Relaxed structures from a DFT study of these cases:
- bulk wurtzite AlN; stress-free
- bulk fcc Cu; stress-free
- a shorted capacitor of wurtzite AlN (0001) between Cu(111) electrodes; 8 cation planes thick, fcc Cu strained to fit the film, abrupt single-domain model

They can include metastable forms, forms that only their symmetry keeps from distorting, and reference structures, such as a clean host or a free molecule. Many lattices were held, and may come from another functional. Learned potentials proposed many of the starting structures, and made any amorphous part.

A periodic stack of film and electrode (72 Al, 65 Cu and 72 N atoms), relaxed in r2SCAN+rVV10 with its third lattice vector free:
209
Lattice="9.302 0 0 -4.651 8.0558 0 2.1263 2.9906 30.3328" pbc="T T T"
Al 4.723 2.81 0.009
N 1.613 2.813 1.892
N 4.722 2.814 1.916
N 7.829 2.816 1.893
N 0.071 5.498 1.865
N 3.17 5.504 1.889
N 6.273 5.508 1.888
N -1.482 8.177 1.895
N 1.628 8.175 1.895
N 4.723 8.182 1.881
Al 1.621 1.02 2.47
Al 4.724 1.02 2.467
Al 7.827 1.023 2.468
Al 0.07 3.71 2.474
Al 3.169 3.709 2.468
Al 6.273 3.711 2.467
Al -1.478 6.393 2.473
Al 1.62 6.391 2.473
Al 4.721 6.397 2.472
N 1.622 1.023 4.37
N 4.724 1.021 4.37
N 7.825 1.024 4.369
N 0.072 3.713 4.371
N 3.17 3.711 4.37
N 6.276 3.712 4.37
N -1.476 6.392 4.371
N 1.62 6.392 4.371
N 4.722 6.395 4.371
Al 4.723 2.814 4.943
Al 1.623 8.185 4.949
Al 1.622 2.815 4.951
Al 7.824 2.815 4.95
Al 0.072 5.499 4.958
Al 3.172 5.499 4.952
Al 6.274 5.5 4.952
Al -1.477 8.184 4.95
Al 4.723 8.185 4.953
N 4.723 2.815 6.846
N 1.624 8.185 6.849
N 1.622 2.815 6.85
N 7.825 2.815 6.85
N 0.073 5.5 6.854
N 3.173 5.5 6.851
N 6.274 5.501 6.851
N -1.478 8.185 6.85
N 4.724 8.185 6.852
Al 1.623 1.025 7.432
Al 4.724 1.025 7.429
Al 7.824 1.025 7.431
Al 0.073 3.709 7.433
Al 3.174 3.709 7.43
Al 6.273 3.709 7.429
Al -1.478 6.395 7.433
Al 1.623 6.395 7.433
Al 4.723 6.395 7.433
N 1.623 1.025 9.331
N 4.724 1.024 9.329
N 7.824 1.025 9.331
N 0.073 3.71 9.332
N 3.173 3.709 9.33
N 6.273 3.709 9.33
N -1.478 6.395 9.332
N 1.623 6.395 9.332
N 4.723 6.395 9.331
Al 1.623 2.815 9.913
Al 4.723 2.814 9.912
Al 7.824 2.815 9.912
Al 0.073 5.5 9.913
Al 3.173 5.499 9.913
Al 6.274 5.499 9.912
Al -1.478 8.186 9.912
Al 1.623 8.185 9.912
Al 4.724 8.185 9.912
N 1.622 2.816 11.813
N 4.721 2.815 11.812
N 7.823 2.816 11.811
N 0.073 5.501 11.813
N 3.173 5.499 11.813
N 6.273 5.5 11.811
N -1.478 8.186 11.811
N 1.623 8.185 11.812
N 4.724 8.185 11.811
Al 0.072 3.712 12.394
Al 3.172 3.71 12.397
Al 6.271 3.71 12.392
Al -1.478 6.396 12.393
Al 1.624 6.395 12.396
Al 4.723 6.395 12.394
Al -3.029 9.081 12.394
Al 0.072 9.08 12.393
Al 3.173 9.081 12.392
N 0.069 3.712 14.296
N 3.17 3.707 14.3
N 6.268 3.708 14.291
N -1.48 6.395 14.293
N 1.624 6.395 14.298
N 4.722 6.395 14.294
N -3.03 9.081 14.293
N 0.073 9.077 14.293
N 3.173 9.082 14.292
Al 1.616 2.813 14.881
Al 4.721 2.809 14.876
Al 7.819 2.816 14.872
Al 0.07 5.504 14.88
Al 3.175 5.499 14.883
Al 6.272 5.498 14.875
Al -1.48 8.185 14.876
Al 1.626 8.187 14.876
Al 4.722 8.186 14.876
N 1.606 2.813 16.788
N 4.718 2.802 16.782
N 7.815 2.819 16.777
N 0.072 5.513 16.787
N 3.18 5.493 16.791
N 6.276 5.493 16.778
N -1.482 8.188 16.779
N 1.631 8.19 16.782
N 4.72 8.182 16.779
Al 3.166 3.69 17.391
Al 6.263 3.702 17.405
Al 9.352 3.725 17.398
Al -1.486 6.405 17.415
Al 1.636 6.404 17.395
Al 4.74 6.391 17.41
Al 0.074 9.067 17.407
Al 3.18 9.09 17.407
Al 6.262 9.073 17.414
Cu 7.485 2.871 19.649
Cu 4.965 2.31 19.685
Cu 5.68 4.777 19.715
Cu 8.202 5.34 19.734
Cu 6.392 7.23 19.684
Cu -0.413 7.833 19.715
Cu 2.064 8.443 19.692
Cu 4.605 9.062 19.698
Cu -2.175 9.723 19.748
Cu 0.687 3.487 19.805
Cu 3.174 4.146 19.835
Cu 1.377 5.965 19.836
Cu 3.862 6.6 19.78
Cu 8.896 2.428 21.773
Cu 2.121 3.075 21.817
Cu 4.636 3.71 21.79
Cu 7.117 4.289 21.755
Cu 0.306 4.907 21.82
Cu 2.817 5.568 21.845
Cu 5.33 6.185 21.772
Cu 7.832 6.774 21.752
Cu 1.022 7.413 21.807
Cu 3.521 8.038 21.786
Cu 6.05 8.652 21.752
Cu -0.731 9.279 21.762
Cu 1.754 9.886 21.754
Cu 3.583 2.651 23.79
Cu 6.076 3.268 23.802
Cu 8.546 3.867 23.802
Cu 1.758 4.505 23.822
Cu 4.292 5.138 23.815
Cu 6.787 5.731 23.792
Cu -0.028 6.355 23.814
Cu 2.485 6.991 23.847
Cu 5.009 7.595 23.8
Cu 7.519 8.202 23.769
Cu 0.713 8.852 23.813
Cu 3.209 9.456 23.821
Cu 5.711 10.064 23.786
Cu 9.951 3.399 25.795
Cu 3.177 4.109 25.797
Cu -0.34 7.791 25.847
Cu 4.688 8.983 25.841
Cu -2.113 9.625 25.765
Cu 0.345 10.335 25.833
Cu 7.476 2.821 25.864
Cu 5.697 4.725 25.864
Cu 8.196 5.276 25.866
Cu 1.363 5.908 25.858
Cu 3.921 6.561 25.867
Cu 6.483 7.158 25.851
Cu 2.139 8.425 25.869
Cu 2.12 2.993 27.696
Cu 4.477 3.791 27.849
Cu 6.282 8.66 27.847
Cu -0.639 9.282 27.818
Cu 4.242 10.335 27.847
Cu 7.039 4.225 27.878
Cu 9.624 4.669 27.865
Cu 2.772 5.549 27.858
Cu 5.391 6.263 27.875
Cu 8.015 6.696 27.871
Cu 1.129 7.327 27.886
Cu 3.606 8.022 27.898
Cu 1.688 9.859 27.888
N 3.754 4.012 29.745
N 2.196 6.691 29.695
N 0.641 9.386 29.701
N 3.752 9.38 29.7
N 6.843 9.382 29.713
N 6.853 4.011 29.826
N 9.95 4.017 29.756
N 5.299 6.696 29.806
N 8.396 6.699 29.811
Al 2.2 3.118 30.312
Al 5.302 3.118 30.324
Al 8.401 3.122 30.326
Al 0.645 5.804 30.323
Al 3.755 5.8 30.324
Al -0.91 8.484 30.319
Al 2.194 8.487 30.295
Al 5.297 8.488 30.32
